Relaxed structures from a DFT study of a Si dangling bond (backed by two Si and one O) near the interface of Al2O3 on Si(001)

They can include metastable forms and reference structures, such as a clean host or a free molecule. Learned potentials proposed many of the starting structures, and made any amorphous part.

A periodic cell (Al108H7O186Si208, net moment 1 μB), relaxed in HSE06:
509
Lattice="10.8885 10.8885 0 -10.8885 10.8885 0 0.0498 0.3116 31.9149" pbc="T T T"
O 1.42 4.223 0.088
O -6.873 7.089 0.131
O 4.016 7.089 0.129
O 1.421 15.114 0.087
Si 0.218 5.288 0.545
Si -5.796 5.921 0.54
Si 5.092 5.92 0.537
Si -4.892 10.424 0.507
Si 5.998 10.423 0.507
Si 0.217 16.176 0.545
Si -2.52 2.584 0.552
Si -2.523 13.472 0.551
Si -0.198 0.459 0.684
Si 2.539 3.178 0.728
Si -7.868 8.245 0.732
Si 3.021 8.245 0.73
Si -3.163 8.768 0.667
Si 7.726 8.767 0.667
Si -0.199 11.348 0.683
Si 2.54 14.068 0.729
Si 1.366 6.955 1.82
Si -4.021 12.225 1.842
Si 6.868 12.225 1.841
Si 1.366 17.843 1.822
Si -1.342 4.169 1.893
Si -4.103 6.977 1.853
Si 6.786 6.976 1.851
Si -1.401 9.711 1.893
Si 9.488 9.711 1.893
Si -1.343 15.057 1.892
Si 1.412 1.548 1.992
Si 4.096 4.339 1.987
Si -6.591 9.67 2.007
Si 4.298 9.67 2.005
Si 1.412 12.437 1.99
Si 4.096 15.229 1.99
Si -2.701 5.596 3.179
Si 0.025 8.319 3.184
Si -8.054 11.038 3.25
Si 2.834 11.038 3.248
Si -5.377 13.726 3.157
Si 5.511 13.726 3.158
Si -2.702 16.484 3.178
Si 0.025 19.208 3.185
Si -0.01 2.861 3.342
Si 2.699 5.657 3.321
Si -0.01 13.749 3.342
Si 2.698 16.546 3.323
Si -5.359 8.268 3.388
Si 5.529 8.268 3.384
Si -2.689 11.032 3.36
Si 8.2 11.031 3.359
Si -4.042 4.215 4.555
Si -1.34 6.962 4.569
Si -9.477 9.671 4.564
Si 1.412 9.671 4.563
Si -6.738 12.427 4.605
Si 4.151 12.426 4.604
Si -4.043 15.104 4.553
Si -1.341 17.85 4.569
Si -1.334 1.503 4.7
Si 1.374 4.249 4.654
Si -6.793 6.957 4.687
Si 4.096 6.958 4.684
Si -4.014 9.644 4.713
Si 6.874 9.644 4.711
Si -1.334 12.392 4.7
Si 1.373 15.137 4.655
Si 0.067 0.126 5.975
Si -2.705 2.894 5.995
Si 2.766 2.876 5.974
Si -5.402 5.559 5.961
Si 0.014 5.618 5.981
Si 5.486 5.56 5.959
Si -8.148 8.338 5.997
Si -2.648 8.287 6.022
Si 2.742 8.337 5.994
Si 0.068 11.014 5.974
Si 5.484 11.049 5.996
Si -5.405 11.051 5.997
Si -2.706 13.784 5.994
Si 2.766 13.763 5.974
Si 0.013 16.507 5.981
Si -2.65 19.175 6.021
Si 1.411 1.5 7.337
Si -1.333 4.249 7.347
Si 4.128 4.226 7.331
Si -4.043 6.922 7.341
Si 6.843 6.922 7.34
Si 1.393 6.966 7.349
Si -1.283 9.668 7.349
Si 9.603 9.667 7.348
Si 1.412 12.387 7.338
Si -1.334 15.138 7.348
Si 4.128 15.112 7.333
Si -6.779 9.688 7.35
Si 4.11 9.686 7.35
Si -4.046 12.41 7.362
Si 6.843 12.407 7.362
Si 1.39 17.855 7.351
Si 0.033 2.864 8.692
Si -2.68 5.592 8.723
Si 2.776 5.592 8.688
Si -5.405 8.309 8.69
Si 0.055 8.326 8.722
Si 5.482 8.306 8.692
Si -8.135 11.032 8.719
Si -2.653 11.037 8.695
Si 2.754 11.029 8.718
Si 8.233 11.033 8.697
Si -5.415 13.774 8.708
Si 0.033 13.752 8.69
Si 5.473 13.768 8.709
Si -2.684 16.481 8.723
Si 2.775 16.48 8.686
Si 0.05 19.215 8.723
Si 1.405 4.229 10.035
Si -4.019 9.668 10.039
Si 6.869 9.662 10.043
Si -6.769 12.401 10.045
Si 4.122 12.392 10.048
Si 1.405 15.117 10.032
Si -1.316 1.506 10.088
Si -4.042 4.227 10.069
Si -6.753 6.941 10.066
Si 4.136 6.94 10.07
Si -1.319 6.98 10.059
Si -9.494 9.677 10.098
Si 1.399 9.674 10.1
Si -1.315 12.396 10.088
Si -4.042 15.117 10.072
Si -1.327 17.87 10.061
Si 2.746 2.85 11.397
Si -2.711 2.857 11.44
Si -5.354 5.611 11.441
Si 0.052 5.612 11.377
Si -8.123 8.295 11.421
Si -2.676 8.32 11.441
Si 2.767 8.291 11.429
Si -5.363 11.067 11.368
Si 5.523 11.053 11.377
Si -2.709 13.749 11.442
Si 2.746 13.735 11.391
Si -5.354 16.499 11.448
Si 0.048 16.5 11.37
Si 0.029 0.14 11.479
Si 8.206 8.317 11.453
Si 0.032 11.029 11.477
Si -1.348 4.289 12.703
Si -6.702 9.687 12.671
Si 4.192 9.668 12.691
Si -6.725 15.068 12.702
Si 4.163 15.066 12.693
Si -1.345 15.18 12.707
Si 1.403 1.519 12.816
Si 1.391 6.931 12.792
Si -1.365 9.683 12.847
Si -4.056 12.377 12.837
Si 1.409 12.404 12.814
Si 6.832 12.37 12.835
Si 1.386 17.821 12.779
Si -3.986 6.964 12.851
Si 9.522 9.682 12.853
Si -3.99 17.845 12.869
Si 2.83 5.513 14.028
Si 2.826 16.407 14.008
Si -0.053 2.941 14.06
Si -5.36 8.422 14.102
Si 5.52 8.393 14.141
Si -8.025 10.992 14.062
Si 2.864 10.985 14.063
Si -0.043 13.829 14.055
Si -2.611 5.57 14.222
Si -0.01 8.276 14.162
Si -5.435 13.757 14.176
Si 5.452 13.753 14.167
Si -2.609 16.455 14.236
Si -0.005 19.164 14.161
Si -2.735 11.036 14.27
Si 8.149 11.034 14.277
Si 4.155 6.93 15.325
Si -6.731 6.966 15.259
Si 1.435 4.189 15.363
Si -9.441 9.667 15.357
Si 1.447 9.661 15.358
Si 1.445 15.076 15.358
Si -1.394 1.652 15.52
Si -1.38 12.536 15.509
Si -4.041 15.072 15.546
Si 6.839 15.084 15.527
Si -6.788 12.369 15.556
Si 4.106 12.361 15.554
Si -1.294 6.945 15.674
Si -4.118 9.689 15.707
Si 6.772 9.681 15.719
Si -1.28 17.83 15.678
Si 0.467 0.6 16.396
Si 0.474 11.486 16.396
Si 2.152 2.286 16.562
Si -5.187 5.903 16.641
Si 2.661 8.126 16.633
Si 2.161 13.171 16.559
Si 2.68 19.021 16.613
Si 5.726 5.871 16.701
Si 0.505 5.804 16.756
Si 0.527 16.692 16.756
Si -2.914 8.108 17.021
Si -2.908 13.603 17.038
Si 7.954 13.615 17.043
Si -2.891 19.001 17.027
Si -5.283 11.331 17.084
Si 5.6 11.32 17.093
O 1.577 17.904 17.145
O 1.547 7.019 17.17
O -4.036 6.917 17.278
O -4.001 17.793 17.286
O -3.907 12.272 17.505
O 6.968 12.272 17.507
H 0.156 0.307 17.825
O -7.298 8.713 17.797
O 3.57 8.728 17.808
H 0.156 11.2 17.824
H 4.927 16.232 17.764
O 2.165 2.36 18.222
O 0.403 5.039 18.199
O 2.184 13.248 18.221
O 0.445 15.934 18.206
O -2.371 8.761 18.388
O 8.537 8.764 18.394
O -2.61 3.347 18.472
O -2.555 14.225 18.461
O -5.684 11.275 18.718
O 5.202 11.263 18.727
Al 1.038 3.632 19.242
Al 1.068 14.517 19.246
O -9.401 10.037 19.289
O 1.482 10.04 19.291
Al -9.285 11.747 19.281
Al 1.619 11.746 19.281
Al -3.859 11.784 19.401
Al 7.026 11.777 19.408
Al -7.16 8.267 19.454
Al 3.733 8.267 19.459
O 2.469 4.677 19.587
O -5.463 7.609 19.62
O 5.442 7.631 19.596
O -2.102 11.498 19.604
O 8.783 11.498 19.607
O 2.503 15.557 19.609
O 0.335 2.054 19.685
Al 1.149 6.053 19.741
O 0.353 12.941 19.684
O -5.537 15.644 19.714
O 5.412 15.588 19.832
Al 1.161 16.936 19.753
O -2.973 5.612 19.861
Al -2.242 9.636 19.928
Al 8.651 9.637 19.935
O -2.97 16.494 19.854
O 2.242 7.478 19.999
Al -4.636 17.043 20.014
O 2.245 18.365 20
Al -3.26 3.775 20.143
Al -4.632 6.152 20.054
O -0.204 7.212 20.089
Al -3.201 14.658 20.126
O -0.197 18.092 20.095
O -3.978 10.173 20.306
O 6.913 10.165 20.315
O -4.294 13.211 20.285
O 6.578 13.184 20.314
Al 0.854 8.784 20.356
Al -6.449 11.107 20.392
Al 4.45 11.097 20.414
Al 0.855 19.671 20.357
Al 3.891 4.444 20.539
O 2.907 11.944 20.498
O -7.99 11.951 20.488
Al -1.061 1.601 20.634
O 0.259 4.685 20.569
Al -1.044 12.478 20.626
Al 3.906 15.313 20.589
O 0.277 15.564 20.571
Al -1.771 6.634 20.698
O -6.602 9.415 20.68
O 4.289 9.403 20.698
Al -1.766 17.515 20.7
O -0.724 9.624 20.812
O -0.719 20.514 20.814
Al -4.865 8.729 20.959
Al 6.032 8.714 20.966
O -2.815 8.11 21.079
O -2.805 18.991 21.082
O -1.826 3.13 21.157
O -1.802 14.012 21.157
O -6.74 13.939 21.592
O 4.137 13.918 21.64
O -4.769 6.602 21.8
O 6.111 6.606 21.768
O -5.655 11.636 21.893
O 5.238 11.617 21.921
O -0.276 0.93 22.047
O 3.412 5.499 21.99
O -0.266 11.812 22.041
Al -8.053 12.803 22.041
Al -5.028 13.4 22.034
O -3.951 14.95 22.028
O 3.418 16.381 22.017
Al -0.455 4.453 22.142
O 1.375 9.2 22.116
Al 2.813 12.79 22.054
Al 5.858 13.384 22.067
O 6.933 14.94 22.056
Al -0.436 15.32 22.145
O 1.38 20.089 22.113
O -1.806 5.699 22.229
O -1.796 16.57 22.223
O 1.547 3.119 22.368
O 1.533 14.003 22.382
Al -0.244 10.031 22.52
Al -0.238 20.921 22.521
Al 4.661 6.464 22.738
O -4.676 9.144 22.724
O 6.226 9.134 22.733
Al 4.665 17.352 22.762
Al -2.684 8.446 22.883
Al 8.216 8.441 22.884
Al -4.223 10.938 22.892
Al 6.678 10.927 22.907
O -3.524 12.565 22.886
O 7.374 12.556 22.908
Al -2.555 3.119 22.961
Al 2.18 4.651 22.965
O 0.725 5.611 23.047
Al -2.556 14.01 22.955
Al 2.184 15.528 22.983
Al -3.659 5.575 23.097
Al -3.659 16.462 23.083
O 0.73 16.488 23.054
O -0.895 8.306 23.186
O -2.545 10.218 23.248
O -0.886 19.184 23.182
O -6.899 7.963 23.258
O 3.99 7.96 23.255
O 8.361 10.212 23.252
O -8.705 11.786 23.309
O 2.175 11.771 23.323
O -0.806 3.177 23.424
Al -8.457 8.759 23.407
Al 2.434 8.762 23.405
O -0.813 14.05 23.437
Al 0.451 1.823 23.485
Al 0.432 12.686 23.51
Al 0.021 6.994 23.945
O -5.601 13.624 23.948
Al 0.025 17.874 23.946
O -3.23 18.032 23.948
O -3.235 7.153 23.955
O 5.304 13.617 23.972
O -5.394 16.454 23.969
O 5.495 16.454 23.996
O -0.146 10.824 24.242
O -0.121 21.692 24.245
O -2.917 4.351 24.301
Al -5.906 9.182 24.268
Al 4.989 9.172 24.27
O -2.926 15.237 24.292
O 2.991 4.154 24.431
O 2.996 15.028 24.444
O -5.161 10.834 24.476
O 5.739 10.822 24.492
O 1.473 7.837 24.572
O 1.476 18.719 24.574
O -7.688 9.757 24.707
O 3.209 9.751 24.714
Al -6.132 15.095 24.694
Al 4.762 15.088 24.71
Al -1.76 10.479 24.832
Al 9.151 10.469 24.836
Al -8.747 11.328 25.064
Al 2.158 11.326 25.079
Al -5.809 12.317 25.072
Al 5.093 12.306 25.088
O 1.052 2.06 25.271
O 1.058 12.938 25.29
O -0.615 6.149 25.355
O -0.616 17.03 25.354
Al -2.005 5.066 25.588
Al -3.489 7.682 25.643
Al 7.406 7.674 25.638
O -5.176 8.301 25.642
O 5.718 8.287 25.64
Al -2.007 15.945 25.58
O -2.332 9.043 25.693
O 8.566 9.033 25.692
O -7.439 12.458 25.666
O 3.461 12.452 25.678
Al 2.34 3.143 25.836
Al 2.343 14.026 25.849
Al 2.012 8.438 26.194
O -2.347 11.482 26.184
O 8.552 11.472 26.187
Al 2.008 19.325 26.195
O -3.153 6.103 26.437
O -9.435 10.221 26.439
O 1.453 10.221 26.436
O -3.15 16.985 26.434
O -6.377 15.231 26.471
O 4.513 15.227 26.485
O 1.862 4.885 26.601
O -5.012 12.897 26.555
O 5.885 12.891 26.569
O 1.863 15.77 26.606
O -1.011 4.223 26.808
O 3.48 7.434 26.751
O -1.014 15.106 26.805
O 3.479 18.322 26.754
Al 0.287 5.746 26.918
Al 0.284 16.63 26.918
Al 3.42 5.701 27.056
Al 3.421 16.589 27.064
O 0.81 7.52 27.178
Al 7.365 12.248 27.187
Al -3.536 12.253 27.181
O 0.807 18.404 27.178
Al 8.237 9.752 27.349
Al -5.689 8.114 27.418
Al 5.205 8.111 27.415
Al -2.656 9.758 27.35
O -3.632 8.287 27.666
O 7.259 8.284 27.663
Al -10.463 10.858 27.749
Al 0.424 10.861 27.744
Al 4.749 13.75 27.687
O -8.114 13.761 27.708
Al -6.144 13.754 27.677
O 2.775 13.758 27.716
O -0.944 9.728 27.936
O -0.941 20.613 27.94
Al -1.207 2.981 27.994
Al -1.213 13.866 27.992
Al -3.261 6.589 28.162
O -3.829 10.883 28.221
O 7.067 10.879 28.225
O -2.922 13.532 28.172
O 7.974 13.532 28.174
Al -3.26 17.474 28.159
O -0.258 1.523 28.327
O -5.222 6.541 28.258
O 5.669 6.54 28.255
O -0.262 12.411 28.328
O -6.188 9.42 28.388
O 4.705 9.421 28.381
O -1.445 6.894 28.532
Al -0.242 8.14 28.47
O -1.445 17.781 28.534
Al -0.24 19.025 28.473
O 0.515 5.235 28.68
O 0.512 16.119 28.68
Al 1.917 4.201 28.786
O 3.338 5.272 28.828
O -6.439 12.242 28.784
O 4.449 12.24 28.791
Al 1.916 15.088 28.791
O 3.337 16.159 28.835
O -9.078 10.954 28.941
O 1.808 10.952 28.939
Al -8.167 12.438 28.945
Al 2.72 12.436 28.95
O -5.269 14.667 28.953
O 5.623 14.666 28.959
Al -5.424 10.748 29.132
Al 5.469 10.745 29.132
O -2.914 5.226 29.285
O -2.917 16.113 29.284
Al 5.016 5.4 29.413
Al 5.017 16.288 29.417
Al -3.586 14.525 29.53
Al 7.307 14.526 29.532
Al -1.065 5.415 29.619
Al -1.067 16.3 29.62
O -0.979 3.514 29.678
O -0.985 14.4 29.677
O 1.66 2.721 29.851
O 0.557 8.615 29.868
O 1.657 13.607 29.855
O 0.564 19.503 29.867
Al -0.012 2.091 30.169
Al -0.016 12.978 30.168
Al -9.482 9.958 30.383
Al 1.403 9.957 30.381
O -5.18 10.905 30.852
O 5.712 10.901 30.851
O -10.476 11.347 31.04
O 0.41 11.346 31.04
O -5.376 16.456 31.036
O 5.515 16.458 31.039
O -0.596 6.003 31.177
H -2.688 8.699 31.203
H 8.201 8.699 31.202
O -3.349 14.059 31.158
O 7.543 14.061 31.159
O -0.597 16.89 31.176
O -8.289 9.608 31.525
O 2.598 9.606 31.521
H -7.51 13.738 31.557
H 3.386 13.744 31.56
O -1.097 2.002 31.891
O -1.1 12.89 31.89
